Relaxed point defects in La3GaO6 (Cmc21)

Each is one defect in a periodic cell, named by the atoms that it adds and removes. Nearby atoms may have rearranged, and its site needn't be the most stable one. Unless it was free, the lattice is the bulk crystal's, which may come from another functional.

One interstitial N atom (Ga6La18NO36, charge +2, atomic moments summing to 0.8 μB), loosely relaxed in r2SCAN:
61
Lattice="-4.7019 5.9144 -5.6844 -4.7019 -5.9144 -5.6844 -9.4037 0 5.6844" pbc="T T T"
O -10.991 0.077 -9.844
O -8.049 0.045 -9.493
N -7.376 -0.715 -8.561
La -9.886 -1.502 -8.499
O -14.092 -0.515 -7.367
O -7.826 -0.356 -7.316
O -7.975 2.774 -7.201
O -6.071 -3.085 -7.126
O -10.911 -0.127 -6.956
La -4.777 -4.654 -5.687
La -9.462 1.296 -5.681
La -7.668 4.687 -5.557
La -15.917 -1.355 -5.453
La -6.436 -1.343 -5.427
La -12.311 -1.245 -5.423
Ga -9.423 -3.678 -5.256
Ga -4.732 2.226 -5.273
O -4.724 0.498 -4.558
O -14.163 0.59 -4.526
O -7.957 -2.876 -4.364
O -6.236 2.993 -4.433
O -10.821 -2.824 -4.326
O -4.698 -2.573 -4.254
O -7.916 0.09 -4.305
O -12.66 3.105 -4.313
O -9.436 3.354 -4.259
O -14.107 -2.522 -4.228
O -10.891 0.172 -4.153
La -9.409 -1.256 -2.875
La -6.519 1.142 -2.676
La -2.849 1.324 -2.664
La -11.227 -4.624 -2.566
La -7.614 -4.633 -2.627
La -12.181 1.318 -2.614
La -15.701 1.533 -2.618
Ga -4.709 -2.308 -2.423
Ga -14.079 -2.218 -2.395
Ga -9.327 3.682 -2.43
O -4.698 -0.573 -1.728
O -14.017 -0.49 -1.666
O -7.818 2.929 -1.591
O -12.673 -3.067 -1.459
O -6.13 -3.094 -1.479
O -9.393 -3.343 -1.411
O -4.73 2.455 -1.415
O -14.032 2.602 -1.404
O -10.724 2.857 -1.443
O -10.845 -0.115 -1.308
O -7.899 -0.141 -1.337
O -1.5 -0.098 -1.315
La -9.348 1.253 -0.002
La -6.521 -1.251 0.232
La -12.252 -1.228 0.188
Ga -9.362 -3.609 0.414
O -4.722 0.505 1.134
O -12.76 3.069 1.325
O -10.786 -2.779 1.365
O -10.858 0.19 1.522
O -7.876 0.167 1.574
La -9.354 -1.143 2.843
O -7.907 -0.099 4.531

One interstitial Mg atom (Ga6La18MgO36, charge +2), loosely relaxed in r2SCAN:
61
Lattice="-4.7019 5.9144 -5.6844 -4.7019 -5.9144 -5.6844 -9.4037 0 5.6844" pbc="T T T"
O -10.909 0.494 -9.721
La -9.386 -1.189 -8.528
La -12.671 0.847 -8.004
O -14.244 -0.672 -7.372
O -6.11 -3.041 -7.116
O -7.881 2.927 -7.105
O -7.947 -0.041 -7.013
O -10.969 -0.237 -6.94
La -9.448 1.263 -5.664
La -6.465 -1.04 -5.578
La -15.893 -1.3 -5.476
La -7.533 4.74 -5.418
La -12.208 -1.431 -5.349
Ga -14.108 2.247 -5.25
Ga -4.688 2.326 -5.258
Ga -9.267 -3.67 -5.238
O -14.085 0.501 -4.584
O -4.748 0.583 -4.556
O -12.651 3.039 -4.37
O -10.695 -2.865 -4.302
O -7.839 -2.817 -4.332
O -6.073 3.211 -4.305
O -9.393 3.377 -4.267
O -14.088 -2.599 -4.225
O -4.685 -2.479 -4.18
O -17.292 0.142 -4.178
O -7.89 0.208 -4.176
O -10.857 0.093 -4.128
Mg -6.21 -3.507 -3.645
La -9.317 -1.246 -2.835
La -11.304 -4.626 -2.702
La -15.932 1.322 -2.674
La -12.29 1.214 -2.641
La -6.495 1.312 -2.622
La -2.828 1.322 -2.614
Ga -14.123 -2.254 -2.409
Ga -9.448 3.51 -2.424
Ga -4.523 -2.113 -2.319
O -6.076 -3.091 -1.726
O -14.118 -0.51 -1.73
O -4.622 -0.427 -1.619
O -12.673 -3.072 -1.518
O -10.851 2.732 -1.479
O -7.986 2.811 -1.48
O -9.424 -3.424 -1.403
O -14.096 2.527 -1.415
O -4.652 2.568 -1.372
O -10.875 -0.204 -1.306
O -7.844 -0.148 -1.316
O -1.43 -0.131 -1.265
La -13.963 -4.71 -0.145
La -9.42 1.186 -0.022
La -6.53 -1.287 0.211
La -12.254 -1.247 0.205
O -4.632 0.529 1.218
O -10.836 -2.845 1.331
O -12.656 3.09 1.377
O -7.904 0.095 1.509
O -10.908 0.115 1.554
La -9.402 -1.289 2.834
O -7.874 -0.177 4.338

One interstitial Mg atom (Ga6La18MgO36), loosely relaxed in r2SCAN:
61
Lattice="-4.7019 5.9144 -5.6844 -4.7019 -5.9144 -5.6844 -9.4037 0 5.6844" pbc="T T T"
O -10.906 0.298 -9.781
La -9.428 -1.184 -8.461
O -14.118 -0.453 -7.408
O -6.16 -3.224 -7.172
O -7.956 2.839 -7.092
O -10.918 -0.073 -6.954
O -7.909 -0.135 -6.959
La -9.389 1.302 -5.675
Mg -5.236 3.691 -5.721
La -15.905 -1.194 -5.465
La -12.293 -1.224 -5.453
La -6.469 -1.206 -5.431
Ga -9.416 -3.555 -5.267
Ga -14.095 2.25 -5.27
La -7.856 4.844 -5.246
O -14.06 0.524 -4.549
O -7.96 -2.792 -4.362
O -12.656 3.096 -4.407
O -10.836 -2.768 -4.34
O -4.774 0.553 -4.314
O -14.179 -2.533 -4.24
O -4.632 -2.517 -4.228
O -7.886 0.203 -4.184
O -9.523 3.417 -4.221
O -6.401 3.371 -4.197
O -17.304 0.179 -4.126
O -10.858 0.161 -4.145
La -9.344 -1.203 -2.876
La -6.55 1.461 -2.754
La -11.227 -4.609 -2.655
La -7.561 -4.538 -2.575
La -15.913 1.284 -2.584
La -12.221 1.276 -2.644
La -2.916 1.086 -2.493
Ga -14.178 -2.317 -2.401
Ga -4.612 -2.247 -2.397
Ga -9.439 3.715 -2.396
O -14.208 -0.592 -1.668
O -4.582 -0.53 -1.615
O -12.71 -3.082 -1.509
O -6.111 -2.988 -1.522
O -14.131 2.553 -1.491
O -10.864 2.908 -1.513
O -9.418 -3.344 -1.411
O -7.881 -0.028 -1.352
O -4.683 2.547 -1.423
O -8.034 2.918 -1.436
O -10.78 -0.232 -1.336
O -1.329 -0.56 -1.058
La -14.073 -4.655 0.034
La -9.461 1.285 -0.03
La -6.589 -1.203 0.124
La -12.208 -1.305 0.152
Ga -13.047 1.588 0.166
O -13.018 3.302 1.099
O -4.769 0.636 1.162
O -10.811 -2.86 1.335
O -7.913 0.2 1.491
O -10.884 0.095 1.688
La -9.308 -1.271 2.735
O -7.884 -0.128 4.375

One interstitial Mg atom (Ga6La18MgO36, charge +1, atomic moments summing to 0.7 μB), loosely relaxed in r2SCAN:
61
Lattice="-4.7019 5.9144 -5.6844 -4.7019 -5.9144 -5.6844 -9.4037 0 5.6844" pbc="T T T"
O -10.894 0.129 -9.759
La -9.381 -1.246 -8.53
O -14.153 -0.585 -7.364
O -6.138 -2.999 -7.187
O -7.943 2.886 -7.114
O -10.899 -0.294 -6.957
O -7.93 -0.057 -7.031
La -9.48 1.28 -5.741
La -4.76 -4.64 -5.635
La -6.477 -1.092 -5.642
La -15.938 -1.227 -5.506
La -12.253 -1.343 -5.42
La -7.546 4.635 -5.353
Ga -4.703 2.296 -5.285
Ga -9.227 -3.644 -5.186
O -4.697 0.546 -4.618
O -14.151 0.563 -4.566
O -10.706 -2.839 -4.338
O -14.107 -2.547 -4.265
O -12.792 3.127 -4.282
O -6.104 3.082 -4.291
O -7.867 0.102 -4.156
O -17.33 0.163 -4.161
O -10.932 0.158 -4.155
O -9.412 3.359 -4.233
O -7.788 -2.824 -4.127
O -4.824 -2.492 -4.138
Mg -6.319 -2.218 -2.824
La -9.478 -1.217 -2.847
Ga -3.77 -1.777 -2.691
La -15.924 1.302 -2.696
La -12.319 1.321 -2.665
La -2.802 1.381 -2.698
La -11.31 -4.596 -2.629
La -6.537 1.27 -2.622
La -7.739 -4.908 -2.479
Ga -14.114 -2.23 -2.448
Ga -9.43 3.598 -2.401
O -5.175 -0.781 -1.891
O -14.137 -0.479 -1.765
O -12.707 -3.022 -1.503
O -10.87 2.835 -1.491
O -7.988 2.807 -1.486
O -9.526 -3.388 -1.42
O -14.136 2.575 -1.424
O -6.457 -3.303 -1.267
O -7.923 -0.235 -1.331
O -10.922 -0.097 -1.328
O -1.579 -0.067 -1.256
O -4.586 2.482 -1.34
La -9.391 1.238 -0.033
La -12.267 -1.202 0.14
La -6.557 -1.327 0.264
Ga -9.46 -3.615 0.409
O -4.582 0.517 1.136
O -10.921 -2.815 1.318
O -12.673 3.108 1.31
O -10.856 0.2 1.504
O -7.913 0.152 1.532
La -9.448 -1.206 2.859
O -7.973 -0.086 4.388

One interstitial Cl atom (ClGa6La18O36, charge -1), loosely relaxed in r2SCAN:
61
Lattice="-4.7019 5.9144 -5.6844 -4.7019 -5.9144 -5.6844 -9.4037 0 5.6844" pbc="T T T"
O -10.687 -0.121 -9.699
La -9.268 -1.323 -8.434
O -6.255 -2.832 -7.457
O -13.984 -0.507 -7.393
O -7.946 2.83 -7.22
O -10.84 -0.074 -6.955
O -7.845 -0.1 -6.923
La -9.374 1.28 -5.664
Cl -7.393 -4.46 -5.595
La -15.858 -1.292 -5.47
La -12.252 -1.199 -5.491
La -7.366 4.513 -5.514
La -6.619 -1.37 -5.416
Ga -4.627 2.183 -5.261
Ga -14.058 2.262 -5.263
Ga -9.571 -3.533 -5.143
O -14.054 0.531 -4.545
O -4.603 0.456 -4.539
O -12.611 3.073 -4.371
O -14.037 -2.502 -4.292
O -6.061 2.945 -4.334
O -9.3 3.453 -4.272
O -10.982 -2.712 -4.21
O -4.751 -2.581 -4.239
O -8.238 -2.577 -4.088
O -17.203 0.108 -4.126
O -10.867 0.219 -4.12
O -7.882 0.192 -4.117
La -7.517 -4.651 -2.651
La -9.434 -1.161 -2.746
La -2.811 1.237 -2.664
La -11.224 -4.591 -2.592
La -15.856 1.244 -2.61
La -12.261 1.295 -2.621
La -6.489 1.267 -2.588
Ga -14.083 -2.186 -2.459
Ga -4.697 -2.259 -2.407
Ga -9.337 3.68 -2.432
O -13.993 -0.46 -1.731
O -4.667 -0.528 -1.695
O -6.118 -3.068 -1.492
O -7.968 2.831 -1.481
O -10.8 2.895 -1.541
O -9.364 -3.402 -1.402
O -12.774 -3.078 -1.433
O -1.277 -0.316 -1.365
O -14.09 2.521 -1.394
O -4.92 2.657 -1.303
O -10.941 -0.064 -1.225
O -7.888 -0.099 -1.243
La -13.974 -4.768 0.041
La -9.377 1.285 0.034
La -12.31 -1.256 0.228
La -6.456 -1.185 0.256
O -10.806 -2.864 1.335
O -5.077 0.648 1.273
O -12.612 3.017 1.306
O -10.871 0.12 1.556
O -7.931 0.168 1.567
La -9.316 -1.294 2.791
O -7.811 -0.167 4.4

One interstitial Cl atom (ClGa6La18O36, charge +1), loosely relaxed in r2SCAN:
61
Lattice="-4.7019 5.9144 -5.6844 -4.7019 -5.9144 -5.6844 -9.4037 0 5.6844" pbc="T T T"
O -10.905 0.149 -9.8
La -9.417 -1.196 -8.494
O -14.199 -0.421 -7.427
O -7.942 2.731 -7.096
O -5.954 -2.934 -7.04
O -10.936 -0.173 -6.95
O -7.903 -0.2 -6.942
La -9.423 1.219 -5.642
La -15.91 -1.186 -5.477
La -7.588 4.704 -5.495
La -6.59 -1.297 -5.392
La -12.314 -1.205 -5.391
Ga -4.701 2.466 -5.351
Ga -9.433 -3.646 -5.283
O -4.709 0.571 -5.163
O -14.1 0.541 -4.595
O -10.855 -2.825 -4.363
O -6.123 3.124 -4.36
O -8.017 -2.841 -4.321
O -12.664 3.097 -4.339
O -4.681 -2.673 -4.212
O -14.194 -2.571 -4.187
O -9.362 3.378 -4.21
O -17.294 0.146 -4.09
O -10.893 0.148 -4.091
O -7.921 0.187 -4.095
Cl -4.701 -0.025 -3.398
La -9.407 -1.234 -2.797
La -7.629 -4.677 -2.612
La -11.224 -4.626 -2.649
La -15.87 1.225 -2.589
La -12.276 1.307 -2.607
La -6.848 1.61 -2.593
La -2.557 1.614 -2.605
Ga -4.686 -2.553 -2.383
Ga -13.974 -2.174 -2.401
Ga -9.535 3.76 -2.413
O -13.981 -0.418 -1.873
O -4.696 -0.783 -1.615
O -12.58 -3.019 -1.492
O -14.128 2.654 -1.478
O -10.909 2.91 -1.471
O -9.392 -3.325 -1.401
O -6.164 -3.171 -1.447
O -4.693 2.493 -1.444
O -8.139 3.004 -1.377
O -10.871 -0.112 -1.265
O -7.913 -0.034 -1.281
O -1.494 -0.029 -1.287
La -9.437 1.293 0.043
La -14.055 -4.665 0.057
La -12.199 -1.297 0.204
La -6.562 -1.254 0.197
Ga -9.39 -3.626 0.427
O -4.714 0.52 1.082
O -12.689 3.126 1.323
O -10.808 -2.826 1.375
O -7.919 0.152 1.544
O -10.915 0.195 1.561
La -9.403 -1.213 2.848
O -7.905 -0.096 4.395

One interstitial Cl atom (ClGa6La18O36, atomic moments summing to 0.9 μB), relaxed in r2SCAN:
61
Lattice="-4.7019 5.9144 -5.6844 -4.7019 -5.9144 -5.6844 -9.4037 0 5.6844" pbc="T T T"
O -10.967 0.107 -9.769
La -9.434 -1.283 -8.501
O -14.317 -0.56 -7.409
O -6.25 -3.094 -7.173
O -8.137 2.898 -7.098
O -10.848 -0.245 -6.994
O -7.968 -0.081 -6.952
O -12.657 1.125 -5.777
La -4.82 -4.686 -5.642
La -9.531 1.233 -5.623
La -12.207 -1.381 -5.508
La -6.561 -1.247 -5.48
La -7.657 4.643 -5.393
Ga -9.408 -3.673 -5.218
Ga -4.84 2.181 -5.25
O -4.824 0.466 -4.526
Cl -14.342 0.272 -4.375
O -10.851 -2.899 -4.302
O -7.983 -2.854 -4.317
O -6.218 3.051 -4.321
O -14.188 -2.617 -4.235
O -4.714 -2.569 -4.187
O -12.698 3.262 -4.174
O -9.487 3.345 -4.225
O -17.4 0.107 -4.123
O -7.942 0.156 -4.141
O -10.891 0.049 -4.046
La -9.398 -1.247 -2.827
La -7.668 -4.684 -2.557
La -2.984 1.211 -2.594
La -12.271 1.252 -2.566
La -6.592 1.26 -2.609
La -16.195 1.427 -2.58
La -11.305 -4.643 -2.541
Ga -14.197 -2.323 -2.403
Ga -4.856 -2.223 -2.375
Ga -9.485 3.635 -2.404
O -4.816 -0.492 -1.683
O -14.101 -0.623 -1.608
O -9.608 -3.21 -1.478
O -6.268 -3.039 -1.452
O -10.879 2.759 -1.477
O -8.049 2.84 -1.502
O -12.804 -3.156 -1.44
O -14.194 2.492 -1.392
O -4.775 2.523 -1.365
O -1.612 -0.156 -1.245
O -10.948 -0.138 -1.248
O -7.945 -0.122 -1.244
La -9.458 1.222 0.057
La -11.486 4.437 0.145
La -12.331 -1.324 0.195
Ga -9.237 -3.357 0.313
La -6.528 -1.169 0.288
O -4.719 0.498 1.161
O -10.781 -2.865 1.293
O -12.802 2.964 1.363
O -10.994 0.105 1.577
O -7.973 0.192 1.594
La -9.493 -1.227 2.868
O -8.047 -0.182 4.421

One interstitial Be atom (BeGa6La18O36, charge +2), loosely relaxed in r2SCAN:
61
Lattice="-4.7019 5.9144 -5.6844 -4.7019 -5.9144 -5.6844 -9.4037 0 5.6844" pbc="T T T"
La -9.363 -1.179 -8.534
La -12.584 0.943 -8.028
O -14.215 -0.647 -7.365
O -6.102 -3.035 -7.177
O -7.975 2.906 -7.105
O -7.932 -0.065 -7.001
O -10.922 -0.253 -6.943
La -6.461 -1.106 -5.557
La -9.423 1.233 -5.65
La -15.879 -1.274 -5.478
La -12.15 -1.458 -5.377
La -7.581 4.728 -5.443
Ga -4.691 2.332 -5.252
Ga -9.168 -3.694 -5.218
Ga -14.143 2.262 -5.224
O -14.126 0.53 -4.529
O -4.75 0.581 -4.546
O -12.676 3.06 -4.362
O -10.59 -2.867 -4.299
O -7.681 -2.924 -4.275
O -6.078 3.243 -4.317
O -9.413 3.369 -4.272
O -14.042 -2.577 -4.244
O -4.898 -2.613 -4.199
O -17.285 0.142 -4.161
O -7.888 0.176 -4.166
O -10.856 0.084 -4.12
O -6.167 -5.151 -4.01
Be -6.224 -3.489 -3.694
La -9.315 -1.262 -2.811
La -11.272 -4.628 -2.665
La -15.924 1.315 -2.651
La -12.286 1.22 -2.643
La -6.486 1.306 -2.619
La -2.83 1.335 -2.628
Ga -14.093 -2.24 -2.426
Ga -4.631 -2.189 -2.366
Ga -9.44 3.543 -2.423
O -6.189 -3.185 -1.979
O -14.091 -0.51 -1.703
O -4.704 -0.502 -1.641
O -12.654 -3.054 -1.512
O -10.842 2.741 -1.484
O -7.974 2.811 -1.497
O -9.442 -3.4 -1.371
O -14.107 2.537 -1.409
O -4.607 2.558 -1.35
O -10.879 -0.21 -1.288
O -7.853 -0.135 -1.304
O -1.465 -0.129 -1.247
La -13.995 -4.666 -0.105
La -9.423 1.21 -0.019
La -6.547 -1.27 0.229
La -12.259 -1.238 0.202
O -4.591 0.493 1.193
O -10.876 -2.825 1.361
O -12.651 3.092 1.369
O -7.882 0.113 1.514
O -10.897 0.122 1.557
La -9.394 -1.271 2.859
O -7.871 -0.161 4.345

One interstitial Be atom (BeGa6La18O36), loosely relaxed in r2SCAN:
61
Lattice="-4.7019 5.9144 -5.6844 -4.7019 -5.9144 -5.6844 -9.4037 0 5.6844" pbc="T T T"
O -10.904 0.195 -9.739
La -9.384 -1.222 -8.532
O -6.193 -3.061 -7.3
O -14.147 -0.597 -7.322
O -8.003 -0.006 -7.058
O -10.921 -0.182 -6.91
O -7.981 2.825 -6.789
La -6.503 -1.065 -5.711
La -9.434 1.29 -5.646
La -12.223 -1.373 -5.394
La -15.912 -1.244 -5.439
Ga -14.078 2.227 -5.264
Ga -4.725 2.307 -5.259
La -7.587 4.673 -5.336
Ga -9.246 -3.664 -5.192
O -4.757 0.548 -4.583
O -5.145 -2.629 -4.544
O -14.093 0.506 -4.547
O -12.636 3.033 -4.379
O -10.673 -2.834 -4.293
O -14.056 -2.562 -4.269
O -7.756 -2.884 -4.189
O -17.313 0.194 -4.172
O -7.919 0.16 -4.179
O -6.093 3.11 -4.237
O -9.461 3.402 -4.208
O -10.914 0.108 -4.086
Be -6.271 -2.869 -3.55
La -9.4 -1.242 -2.811
La -16.082 1.486 -2.653
La -11.261 -4.651 -2.635
La -12.347 1.208 -2.606
La -2.905 1.216 -2.632
La -6.512 1.261 -2.608
La -7.748 -4.89 -2.463
Ga -4.102 -1.871 -2.493
Ga -14.115 -2.287 -2.439
Ga -9.459 3.59 -2.374
O -6.061 -2.968 -2.043
O -14.128 -0.542 -1.729
O -12.704 -3.101 -1.503
O -10.872 2.784 -1.454
O -7.982 2.816 -1.492
O -9.399 -3.411 -1.411
O -4.799 -0.365 -1.413
O -14.162 2.536 -1.418
O -10.937 -0.189 -1.265
O -1.515 -0.162 -1.265
O -7.929 -0.137 -1.313
O -4.623 2.606 -1.31
La -14.153 -4.698 -0.064
La -9.446 1.224 -0.006
La -6.509 -1.275 0.133
La -12.33 -1.295 0.288
O -10.802 -2.839 1.281
O -4.608 0.573 1.309
O -12.681 3.082 1.332
O -7.857 0.112 1.503
O -10.852 0.158 1.55
La -9.395 -1.245 2.827
O -7.9 -0.177 4.353

One interstitial Be atom (BeGa6La18O36, charge +1, atomic moments summing to 0.6 μB), loosely relaxed in r2SCAN:
61
Lattice="-4.7019 5.9144 -5.6844 -4.7019 -5.9144 -5.6844 -9.4037 0 5.6844" pbc="T T T"
O -10.922 0.19 -9.751
La -9.396 -1.225 -8.532
O -14.164 -0.601 -7.343
O -6.163 -3.052 -7.214
O -7.974 -0.036 -7.041
O -7.994 2.841 -7.005
O -10.925 -0.176 -6.913
La -4.738 -4.689 -5.719
La -6.487 -1.063 -5.676
La -9.421 1.269 -5.667
La -15.915 -1.258 -5.463
La -12.216 -1.379 -5.386
La -7.565 4.662 -5.394
Ga -14.106 2.256 -5.258
Ga -4.7 2.296 -5.263
Ga -9.25 -3.677 -5.204
O -4.729 0.537 -4.585
O -14.121 0.532 -4.538
O -12.656 3.059 -4.377
O -10.655 -2.829 -4.292
O -5.059 -2.569 -4.307
O -6.1 3.101 -4.285
O -7.74 -2.909 -4.213
O -14.059 -2.558 -4.25
O -17.321 0.166 -4.168
O -7.908 0.153 -4.181
O -9.435 3.384 -4.239
O -10.888 0.117 -4.102
Be -6.333 -2.892 -3.499
La -9.381 -1.239 -2.798
La -15.976 1.361 -2.679
La -11.289 -4.615 -2.623
La -12.313 1.24 -2.624
La -6.512 1.277 -2.615
La -2.888 1.252 -2.624
La -7.793 -4.944 -2.47
Ga -4.324 -1.976 -2.475
Ga -14.121 -2.269 -2.424
Ga -9.442 3.586 -2.398
O -6.118 -2.96 -1.983
O -14.153 -0.515 -1.741
O -12.708 -3.066 -1.473
O -4.775 -0.404 -1.509
O -10.856 2.788 -1.472
O -7.971 2.832 -1.495
O -9.414 -3.411 -1.407
O -14.132 2.541 -1.417
O -10.923 -0.178 -1.275
O -7.912 -0.121 -1.305
O -1.5 -0.144 -1.273
O -4.629 2.585 -1.324
La -9.431 1.233 -0.002
La -6.523 -1.248 0.179
La -12.294 -1.253 0.255
O -10.839 -2.829 1.322
O -4.624 0.54 1.25
O -12.671 3.079 1.348
O -7.867 0.131 1.52
O -10.863 0.159 1.55
La -9.394 -1.242 2.839
O -7.917 -0.143 4.373

One interstitial B atom (BGa6La18O36, charge +3), loosely relaxed in r2SCAN:
61
Lattice="-4.7019 5.9144 -5.6844 -4.7019 -5.9144 -5.6844 -9.4037 0 5.6844" pbc="T T T"
La -9.299 -1.275 -8.51
La -12.537 1.03 -7.938
O -14.125 -0.633 -7.354
O -6.079 -3.036 -7.16
O -8.048 2.89 -7.202
O -10.899 -0.279 -7.032
O -7.926 -0.062 -7.031
La -9.445 1.232 -5.663
La -6.404 -0.98 -5.636
La -15.846 -1.302 -5.485
La -7.616 4.656 -5.516
La -12.159 -1.464 -5.415
Ga -9.236 -3.759 -5.275
Ga -4.684 2.338 -5.272
O -14.181 0.547 -4.554
O -4.738 0.574 -4.583
O -7.647 -2.948 -4.37
O -10.552 -2.854 -4.33
O -14.025 -2.574 -4.261
O -12.771 3.075 -4.322
O -6.065 3.262 -4.344
O -9.385 3.361 -4.272
O -6.283 -4.918 -4.167
B -6.408 -3.56 -4.215
O -17.341 0.11 -4.2
O -10.888 0.083 -4.152
O -7.876 0.134 -4.18
O -5.25 -2.736 -4.128
La -9.35 -1.232 -2.804
La -11.227 -4.658 -2.72
La -12.305 1.247 -2.669
La -15.971 1.336 -2.714
La -6.502 1.254 -2.623
La -2.799 1.296 -2.638
Ga -14.077 -2.252 -2.445
Ga -9.399 3.556 -2.428
Ga -4.864 -2.292 -2.282
O -14.063 -0.515 -1.734
O -4.77 -0.544 -1.708
O -12.629 -3.076 -1.55
O -10.826 2.766 -1.511
O -7.953 2.787 -1.493
O -9.467 -3.378 -1.39
O -6.262 -3.162 -1.411
O -14.146 2.525 -1.428
O -4.585 2.531 -1.385
O -10.89 -0.193 -1.31
O -7.877 -0.143 -1.307
O -1.431 -0.139 -1.232
La -13.875 -4.702 -0.213
La -9.417 1.22 -0.024
La -12.248 -1.203 0.149
La -6.58 -1.317 0.249
Ga -9.498 -3.64 0.438
O -4.572 0.483 1.19
O -10.966 -2.836 1.306
O -12.631 3.057 1.366
O -10.907 0.108 1.535
O -7.919 0.139 1.519
La -9.409 -1.278 2.826
O -7.813 -0.206 4.302

One interstitial B atom (BGa6La18O36, charge +1), loosely relaxed in r2SCAN:
61
Lattice="-4.7019 5.9144 -5.6844 -4.7019 -5.9144 -5.6844 -9.4037 0 5.6844" pbc="T T T"
O -10.987 0.105 -9.791
La -9.488 -1.17 -8.403
O -14.118 -0.542 -7.363
O -8.014 2.895 -7.205
O -6.067 -3.114 -7.133
O -8.037 -0.183 -6.982
O -10.954 -0.073 -6.908
Ga -5.77 1.542 -5.847
La -4.691 -4.685 -5.657
La -9.406 1.241 -5.62
La -6.696 -1.38 -5.543
La -15.878 -1.227 -5.47
La -7.627 4.683 -5.467
La -12.29 -1.259 -5.408
Ga -9.469 -3.695 -5.245
Ga -14.099 2.242 -5.241
O -14.189 0.503 -4.543
O -4.247 1.116 -4.548
O -5.534 3.081 -4.478
B -4.249 2.509 -4.435
O -10.871 -2.873 -4.313
O -8.039 -2.898 -4.32
O -4.753 -2.392 -4.266
O -12.662 3.02 -4.313
O -14.096 -2.532 -4.198
O -17.401 0.11 -4.158
O -9.29 3.347 -4.201
O -10.918 0.125 -4.084
O -7.944 0.064 -4.04
La -9.437 -1.26 -2.784
La -16.057 1.297 -2.773
La -11.243 -4.665 -2.6
La -7.622 -4.634 -2.582
La -6.548 1.191 -2.524
La -2.771 1.221 -2.472
La -12.314 1.257 -2.538
Ga -14.047 -2.271 -2.366
Ga -4.751 -2.228 -2.418
Ga -9.38 3.632 -2.365
O -4.698 -0.469 -1.754
O -14.037 -0.559 -1.614
O -6.15 -3.042 -1.474
O -14.164 2.48 -1.539
O -7.905 2.843 -1.498
O -9.409 -3.392 -1.382
O -12.637 -3.1 -1.443
O -4.707 2.523 -1.393
O -10.807 2.836 -1.431
O -1.456 -0.196 -1.21
O -10.863 -0.126 -1.231
O -7.877 -0.135 -1.23
La -9.397 1.233 0.089
La -12.241 -1.265 0.232
La -6.536 -1.309 0.28
O -4.729 0.466 1.098
O -10.839 -2.84 1.316
O -10.859 0.113 1.631
O -7.898 0.088 1.583
O -12.553 3.181 1.605
La -9.384 -1.304 2.895
O -7.896 -0.148 4.422

One interstitial B atom (BGa6La18O36, charge +2, atomic moments summing to 0.6 μB), loosely relaxed in r2SCAN:
61
Lattice="-4.7019 5.9144 -5.6844 -4.7019 -5.9144 -5.6844 -9.4037 0 5.6844" pbc="T T T"
O -10.893 0.139 -9.846
La -9.383 -1.237 -8.521
O -14.066 -0.596 -7.4
O -7.966 2.79 -7.168
O -6.115 -3.023 -7.102
O -10.951 -0.116 -7.011
O -7.897 -0.121 -6.981
La -4.683 -4.637 -5.655
La -9.427 1.245 -5.719
La -15.961 -1.247 -5.48
La -12.367 -1.204 -5.491
La -6.497 -1.184 -5.489
La -7.495 4.621 -5.524
Ga -4.687 2.279 -5.275
O -4.81 0.535 -4.589
O -14.12 0.558 -4.575
O -10.79 -2.81 -4.376
O -4.599 -2.477 -4.293
O -12.638 3.106 -4.35
O -6.106 3.083 -4.32
O -14.141 -2.524 -4.231
O -11.019 0.178 -4.192
O -8.047 0.201 -4.173
O -9.361 3.358 -4.247
O -17.312 0.143 -4.143
O -7.499 -2.488 -3.509
La -9.642 -1.249 -2.952
La -7.725 -4.854 -2.704
La -15.894 1.256 -2.664
La -6.536 1.266 -2.743
La -11.277 -4.577 -2.558
La -12.309 1.327 -2.626
La -2.861 1.324 -2.584
Ga -4.458 -2.171 -2.501
Ga -14.128 -2.216 -2.401
Ga -9.396 3.574 -2.408
B -7.051 -2.08 -2.279
O -7.511 -0.932 -1.67
O -14.117 -0.481 -1.707
O -4.496 -0.491 -1.732
O -6.111 -2.88 -1.62
O -12.654 -2.994 -1.524
O -4.681 2.585 -1.467
O -8.012 2.705 -1.489
O -10.86 2.861 -1.48
O -9.415 -3.41 -1.426
O -14.121 2.584 -1.415
O -10.811 -0.063 -1.303
O -1.441 -0.106 -1.301
La -9.471 1.342 0.093
Ga -5.413 1.861 0.084
La -12.249 -1.222 0.193
Ga -9.384 -3.61 0.415
La -6.39 -1.205 0.444
O -4.618 0.546 1.189
O -10.805 -2.789 1.345
O -12.658 3.062 1.329
O -10.907 0.183 1.546
O -7.914 0.183 1.494
La -9.414 -1.223 2.84
O -7.902 -0.085 4.371
